Relaxed crystal structures

K3Co4As4 (I-43m), relaxed in r2SCAN:
{"group": "I-43m", "cell": {"a": 7.515}, "sites": [["K", "6b", 0, 0.5, 0.5], ["Co", "8c", 0.1268, 0.1268, 0.1268], ["As", "8c", 0.8143, 0.8143, 0.8143]]}

Hf4Co4SnSb3 (P-43m), relaxed in r2SCAN:
{"group": "P-43m", "cell": {"a": 6.043}, "sites": [["Sn", "1a", 0, 0, 0], ["Sb", "3c", 0, 0.5, 0.5], ["Hf", "1b", 0.5, 0.5, 0.5], ["Hf", "3d", 0.5, 0, 0], ["Co", "4e", 0.2525, 0.2525, 0.2525]]}

Cs5Co9ZnAs10 (I-4), relaxed in r2SCAN:
{"group": "I-4", "cell": {"a": 8.764, "c": 14.727}, "sites": [["Cs", "2a", 0, 0, 0], ["Cs", "8g", 0.4018, 0.1986, -0.0019], ["Zn", "2c", 0, 0.5, 0.25], ["Co", "2d", 0, 0.5, 0.75], ["Co", "8g", 0.2018, 0.0967, 0.2505], ["Co", "8g", 0.1011, 0.8016, 0.2501], ["As", "4e", 0, 0, 0.3332], ["As", "8g", 0.3995, 0.1981, 0.3336], ["As", "8g", 0.7862, 0.3937, 0.3378]]}

Cs5Co9CuAs10 (I-4), relaxed in r2SCAN:
{"group": "I-4", "cell": {"a": 8.701, "c": 14.727}, "sites": [["Cs", "2a", 0, 0, 0], ["Cs", "8g", 0.4011, 0.1988, -0.002], ["Cu", "2c", 0, 0.5, 0.25], ["Co", "2d", 0, 0.5, 0.75], ["Co", "8g", 0.2015, 0.0978, 0.2504], ["Co", "8g", 0.1001, 0.8005, 0.2496], ["As", "4e", 0, 0, 0.3337], ["As", "8g", 0.3998, 0.1988, 0.3344], ["As", "8g", 0.7905, 0.395, 0.3354]]}

Cs5Co9CuAs10 (P-1), relaxed in r2SCAN:
{"group": "P-1", "cell": {"a": 8.767, "b": 8.645, "c": 14.728, "alpha": 90.02, "beta": 89.92, "gamma": 90.55}, "sites": [["Cu", "2i", 0.0494, 0.1454, -0.0005], ["Co", "2i", 0.4531, 0.3502, 0.001], ["Co", "2i", 0.8466, 0.5505, -0.0007], ["Co", "2i", 0.2536, 0.75, 0.0005], ["Co", "2i", 0.6461, 0.9502, -0.0004], ["Co", "2i", 0.0497, 0.15, 0.4998], ["Co", "2i", 0.4499, 0.3499, 0.5001], ["Co", "2i", 0.8504, 0.55, 0.5], ["Co", "2i", 0.2498, 0.7501, 0.5003], ["Co", "2i", 0.6501, 0.9501, 0.5001], ["As", "2i", 0.9462, 0.3573, 0.0832], ["As", "2i", 0.3511, 0.5489, 0.0851], ["As", "2i", 0.741, 0.7466, 0.084], ["As", "2i", 0.1644, 0.945, 0.0904], ["As", "2i", 0.5508, 0.1508, 0.0864], ["As", "2i", 0.9502, 0.35, 0.4162], ["As", "2i", 0.3499, 0.55, 0.4168], ["As", "2i", 0.7507, 0.7502, 0.4167], ["As", "2i", 0.1501, 0.9499, 0.4165], ["As", "2i", 0.5502, 0.1499, 0.4165], ["Cs", "2i", 0.4523, 0.8489, 0.2523], ["Cs", "2i", 0.8518, 0.0496, 0.2483], ["Cs", "2i", 0.2495, 0.2503, 0.25], ["Cs", "2i", 0.6499, 0.4502, 0.2515], ["Cs", "2i", 0.0494, 0.6503, 0.2495]]}

Cs5Co9CuAs10 (P4/n), relaxed in r2SCAN:
{"group": "P4/n", "origin": 1, "cell": {"a": 8.635, "c": 14.79}, "sites": [["Cu", "2a", 0, 0, 0], ["Co", "8g", 0.2023, 0.5969, -0.0001], ["Co", "2b", 0, 0, 0.5], ["Co", "8g", 0.1999, 0.5999, 0.4998], ["As", "2c", 0, 0.5, 0.0833], ["As", "8g", 0.7901, 0.8932, 0.0865], ["As", "2c", 0, 0.5, 0.416], ["As", "8g", 0.7999, 0.9, 0.4165], ["Cs", "2c", 0, 0.5, 0.7478], ["Cs", "8g", 0.4016, 0.6988, 0.7497]]}
